Relaxed structures from a DFT study of SiF adsorbed on Ni-terminated δ-Ni2Si(100) (axes b < a < c)

They can include metastable forms and reference structures, such as a clean host or a free molecule. Learned potentials proposed many of the starting structures, and made any amorphous part.

A slab (FNi48Si25), relaxed in rev-vdW-DF2 with the first 32 atoms held:
74
Lattice="10.2355 0 0 -0.551 10.2207 0 0 0 22.5" pbc="T T F"
Ni 0.311 1.679 6
Ni 7.85 4.234 6
Ni 5.154 6.789 6
Ni 2.457 9.344 6
Ni 4.737 0.949 6.646
Ni 2.041 3.504 6.646
Ni 9.58 6.059 6.646
Ni 6.883 8.614 6.646
Si 9.008 0.055 6.872
Si 6.311 2.61 6.872
Si 3.615 5.165 6.872
Si 0.918 7.72 6.872
Si 2.542 1.332 7.232
Si -0.155 3.887 7.232
Si 7.384 6.443 7.232
Si 4.687 8.998 7.232
Ni 8.507 2.226 7.459
Ni 5.81 4.782 7.459
Ni 3.114 7.337 7.459
Ni 0.417 9.892 7.459
Ni 6.777 0.401 8.104
Ni 4.081 2.956 8.104
Ni 1.384 5.511 8.104
Ni 8.923 8.067 8.104
Ni 0.762 2.154 8.508
Ni 8.3 4.709 8.508
Ni 5.604 7.264 8.508
Ni 2.907 9.819 8.508
Ni 9.268 0.329 9.154
Ni 6.571 2.884 9.154
Ni 3.874 5.439 9.154
Ni 1.178 7.994 9.154
Si 4.993 1.223 9.346
Si 2.301 3.778 9.341
Si 9.84 6.329 9.346
Si 7.14 8.885 9.304
Si 8.733 2.466 9.79
Si 6.034 5.021 9.788
Si 3.341 7.573 9.788
Si 0.644 10.131 9.79
Ni 2.773 1.58 9.926
Ni 0.08 4.131 9.926
Ni 7.616 6.689 9.928
Ni 4.921 9.243 9.928
Ni 7.182 0.85 10.537
Ni 4.494 3.403 10.541
Ni 1.808 5.949 10.541
Ni 9.349 8.495 10.537
Ni 7.888 4.27 11.037
Ni 2.491 9.384 11.037
Ni 0.334 1.703 11.056
Ni 5.191 6.828 11.058
Ni 6.863 8.594 11.524
Ni 4.719 0.929 11.575
Ni 2.012 3.474 11.568
Ni 9.56 6.04 11.575
Si 8.997 0.044 12.125
Ni 5.78 4.752 12.224
Ni 3.086 7.305 12.224
Si 2.518 1.309 12.253
Ni 8.452 2.218 12.255
Si 6.221 2.538 12.279
Si -0.177 3.862 12.253
Si 3.543 5.089 12.268
Si 7.378 6.398 12.25
Si 0.851 7.626 12.279
Si 4.643 8.989 12.25
Ni 0.412 9.837 12.255
Ni 6.756 0.322 12.919
Ni 4.026 2.916 12.903
Ni 1.347 5.454 12.903
Ni 8.845 8.041 12.919
Si 7.182 8.93 14.055
F 6.523 8.234 15.356

A slab (FNi48Si25), relaxed in rev-vdW-DF2 with the first 32 atoms held:
74
Lattice="10.2355 0 0 -0.551 10.2207 0 0 0 22.5" pbc="T T F"
Ni 0.311 1.679 6
Ni 7.85 4.234 6
Ni 5.154 6.789 6
Ni 2.457 9.344 6
Ni 4.737 0.949 6.646
Ni 2.041 3.504 6.646
Ni 9.58 6.059 6.646
Ni 6.883 8.614 6.646
Si 9.008 0.055 6.872
Si 6.311 2.61 6.872
Si 3.615 5.165 6.872
Si 0.918 7.72 6.872
Si 2.542 1.332 7.232
Si -0.155 3.887 7.232
Si 7.384 6.443 7.232
Si 4.687 8.998 7.232
Ni 8.507 2.226 7.459
Ni 5.81 4.782 7.459
Ni 3.114 7.337 7.459
Ni 0.417 9.892 7.459
Ni 6.777 0.401 8.104
Ni 4.081 2.956 8.104
Ni 1.384 5.511 8.104
Ni 8.923 8.067 8.104
Ni 0.762 2.154 8.508
Ni 8.3 4.709 8.508
Ni 5.604 7.264 8.508
Ni 2.907 9.819 8.508
Ni 9.268 0.329 9.154
Ni 6.571 2.884 9.154
Ni 3.874 5.439 9.154
Ni 1.178 7.994 9.154
Si 4.993 1.225 9.329
Si 9.842 6.33 9.329
Si 7.149 8.895 9.379
Si 2.298 3.775 9.476
Si 8.719 2.48 9.775
Si 6.036 5.026 9.791
Si 3.346 7.575 9.791
Si 0.659 10.117 9.775
Ni 7.628 6.698 9.927
Ni 4.929 9.255 9.927
Ni 2.781 1.572 9.987
Ni 0.072 4.14 9.987
Ni 4.473 3.419 10.548
Ni 1.826 5.928 10.548
Ni 7.229 0.867 10.565
Ni 9.363 8.543 10.566
Ni 0.332 1.7 10.86
Ni 5.217 6.856 11.021
Ni 7.871 4.245 11.067
Ni 2.467 9.366 11.067
Ni 4.788 0.935 11.555
Ni 9.563 6.108 11.555
Ni 6.859 8.589 11.617
Ni 1.915 3.372 11.776
Ni 5.747 4.787 12.214
Ni 3.122 7.274 12.214
Si 2.674 1.207 12.334
Ni 8.559 2.171 12.287
Si 6.308 2.578 12.264
Si 9.949 4.013 12.334
Si 3.493 5.037 12.31
Si 7.378 6.418 12.261
Si 0.886 7.715 12.264
Si 4.663 8.991 12.261
Ni 0.359 9.941 12.288
Si 8.331 10.142 12.449
Ni 6.72 0.385 12.949
Ni 4.109 2.897 12.912
Ni 1.324 5.536 12.912
Ni 8.91 8.008 12.949
Si 0.394 1.766 13.231
F 0.564 1.946 14.83

A slab (FNi48Si25), relaxed in rev-vdW-DF2 with the first 32 atoms held:
74
Lattice="10.2355 0 0 -0.551 10.2207 0 0 0 22.5" pbc="T T F"
Ni 0.311 1.679 6
Ni 7.85 4.234 6
Ni 5.154 6.789 6
Ni 2.457 9.344 6
Ni 4.737 0.949 6.646
Ni 2.041 3.504 6.646
Ni 9.58 6.059 6.646
Ni 6.883 8.614 6.646
Si 9.008 0.055 6.872
Si 6.311 2.61 6.872
Si 3.615 5.165 6.872
Si 0.918 7.72 6.872
Si 2.542 1.332 7.232
Si -0.155 3.887 7.232
Si 7.384 6.443 7.232
Si 4.687 8.998 7.232
Ni 8.507 2.226 7.459
Ni 5.81 4.782 7.459
Ni 3.114 7.337 7.459
Ni 0.417 9.892 7.459
Ni 6.777 0.401 8.104
Ni 4.081 2.956 8.104
Ni 1.384 5.511 8.104
Ni 8.923 8.067 8.104
Ni 0.762 2.154 8.508
Ni 8.3 4.709 8.508
Ni 5.604 7.264 8.508
Ni 2.907 9.819 8.508
Ni 9.268 0.329 9.154
Ni 6.571 2.884 9.154
Ni 3.874 5.439 9.154
Ni 1.178 7.994 9.154
Si 9.815 6.308 9.282
Si 5 1.226 9.378
Si 2.308 3.763 9.375
Si 7.128 8.895 9.375
Si 3.37 7.6 9.737
Si 0.666 10.163 9.737
Si 8.753 2.449 9.81
Si 6.019 5.04 9.81
Ni 0.086 4.117 9.939
Ni 7.6 6.695 9.939
Ni 2.784 1.592 9.972
Ni 4.934 9.253 9.972
Ni 7.188 0.85 10.546
Ni 4.507 3.39 10.546
Ni 1.921 5.9 10.533
Ni 9.282 8.624 10.533
Ni 2.514 9.404 10.997
Ni 0.394 1.579 11.137
Ni 7.841 4.225 11.05
Ni 5.049 6.867 11.137
Ni 9.504 5.979 11.496
Si 0.876 7.676 11.52
Ni 4.732 0.944 11.62
Ni 1.99 3.53 11.637
Ni 6.912 8.565 11.637
Ni 8.509 2.152 12.219
Ni 5.736 4.78 12.219
Si 2.532 1.322 12.313
Si 6.266 2.562 12.3
Si -0.186 3.869 12.278
Si 7.368 6.41 12.278
Si 4.678 8.987 12.313
Si 3.474 5.2 12.354
Si 8.499 10.137 12.354
Ni 2.927 7.452 12.509
Ni 0.542 9.712 12.509
Ni 6.793 0.36 12.902
Ni 4.039 2.969 12.902
Ni 1.212 5.697 12.943
Ni 9.118 7.905 12.943
Si 0.986 7.792 13.972
F 1.307 8.131 15.518

A slab (FNi48Si25), relaxed in rev-vdW-DF2 with the first 32 atoms held:
74
Lattice="10.2355 0 0 -0.551 10.2207 0 0 0 22.5" pbc="T T F"
Ni 0.311 1.679 6
Ni 7.85 4.234 6
Ni 5.154 6.789 6
Ni 2.457 9.344 6
Ni 4.737 0.949 6.646
Ni 2.041 3.504 6.646
Ni 9.58 6.059 6.646
Ni 6.883 8.614 6.646
Si 9.008 0.055 6.872
Si 6.311 2.61 6.872
Si 3.615 5.165 6.872
Si 0.918 7.72 6.872
Si 2.542 1.332 7.232
Si -0.155 3.887 7.232
Si 7.384 6.443 7.232
Si 4.687 8.998 7.232
Ni 8.507 2.226 7.459
Ni 5.81 4.782 7.459
Ni 3.114 7.337 7.459
Ni 0.417 9.892 7.459
Ni 6.777 0.401 8.104
Ni 4.081 2.956 8.104
Ni 1.384 5.511 8.104
Ni 8.923 8.067 8.104
Ni 0.762 2.154 8.508
Ni 8.3 4.709 8.508
Ni 5.604 7.264 8.508
Ni 2.907 9.819 8.508
Ni 9.268 0.329 9.154
Ni 6.571 2.884 9.154
Ni 3.874 5.439 9.154
Ni 1.178 7.994 9.154
Si 2.303 3.774 9.328
Si 7.139 8.89 9.328
Si 9.845 6.339 9.377
Si 4.995 1.22 9.475
Si 8.734 2.472 9.79
Si 6.043 5.021 9.79
Si 3.356 7.563 9.774
Si 0.63 10.147 9.774
Ni 0.09 4.143 9.927
Ni 7.626 6.7 9.927
Ni 2.768 1.585 9.987
Ni 4.927 9.238 9.987
Ni 7.17 0.864 10.547
Ni 4.522 3.373 10.547
Ni 1.826 5.99 10.566
Ni 9.377 8.534 10.566
Ni 2.477 9.366 10.861
Ni 7.914 4.302 11.02
Ni 0.333 1.689 11.068
Ni 5.162 6.811 11.068
Ni 2.024 3.556 11.554
Ni 9.556 6.035 11.616
Ni 6.936 8.601 11.554
Ni 4.612 0.817 11.775
Ni 8.445 2.233 12.213
Ni 5.82 4.72 12.213
Si 9.007 0.024 12.26
Si 2.41 1.461 12.332
Si 6.19 2.482 12.305
Si -0.16 3.864 12.261
Si 3.584 5.162 12.26
Si 7.361 6.436 12.261
Ni 3.056 7.389 12.291
Si 4.823 8.874 12.332
Ni 0.472 9.838 12.291
Si 0.794 7.59 12.44
Ni 6.808 0.344 12.91
Ni 4.022 2.984 12.91
Ni 1.372 5.456 12.947
Ni 8.868 8.051 12.947
Si 2.545 9.438 13.23
F 2.722 9.624 14.826

A slab (FNi48Si25), relaxed in rev-vdW-DF2 with the first 32 atoms held:
74
Lattice="10.2355 0 0 -0.551 10.2207 0 0 0 22.5" pbc="T T F"
Ni 0.311 1.679 6
Ni 7.85 4.234 6
Ni 5.154 6.789 6
Ni 2.457 9.344 6
Ni 4.737 0.949 6.646
Ni 2.041 3.504 6.646
Ni 9.58 6.059 6.646
Ni 6.883 8.614 6.646
Si 9.008 0.055 6.872
Si 6.311 2.61 6.872
Si 3.615 5.165 6.872
Si 0.918 7.72 6.872
Si 2.542 1.332 7.232
Si -0.155 3.887 7.232
Si 7.384 6.443 7.232
Si 4.687 8.998 7.232
Ni 8.507 2.226 7.459
Ni 5.81 4.782 7.459
Ni 3.114 7.337 7.459
Ni 0.417 9.892 7.459
Ni 6.777 0.401 8.104
Ni 4.081 2.956 8.104
Ni 1.384 5.511 8.104
Ni 8.923 8.067 8.104
Ni 0.762 2.154 8.508
Ni 8.3 4.709 8.508
Ni 5.604 7.264 8.508
Ni 2.907 9.819 8.508
Ni 9.268 0.329 9.154
Ni 6.571 2.884 9.154
Ni 3.874 5.439 9.154
Ni 1.178 7.994 9.154
Si 4.997 1.223 9.34
Si 2.3 3.774 9.349
Si 9.837 6.33 9.303
Si 7.139 8.888 9.349
Si 8.73 2.467 9.787
Si 6.038 5.018 9.787
Si 3.34 7.575 9.791
Si 0.643 10.131 9.791
Ni 2.777 1.576 9.927
Ni 0.077 4.134 9.93
Ni 7.618 6.687 9.93
Ni 4.918 9.245 9.927
Ni 7.192 0.847 10.541
Ni 4.504 3.394 10.541
Ni 1.81 5.941 10.538
Ni 9.329 8.515 10.538
Ni 0.35 1.716 11.036
Ni 5.189 6.83 11.036
Ni 7.89 4.276 11.059
Ni 2.478 9.366 11.058
Ni 9.565 6.043 11.522
Ni 4.71 0.919 11.567
Ni 2.019 3.485 11.578
Ni 6.865 8.592 11.578
Si 0.911 7.713 12.136
Ni 8.477 2.198 12.223
Ni 5.784 4.75 12.223
Si 2.521 1.307 12.253
Si 6.24 2.535 12.264
Si -0.163 3.848 12.254
Si 3.548 5.069 12.278
Si 7.346 6.432 12.253
Ni 3.111 7.281 12.256
Si 4.663 8.976 12.253
Ni 0.361 9.886 12.256
Si 8.364 10.204 12.278
Ni 6.722 0.363 12.903
Ni 4.046 2.899 12.903
Ni 1.308 5.488 12.922
Ni 8.903 7.99 12.922
Si 9.871 6.367 14.054
F 9.207 5.666 15.35
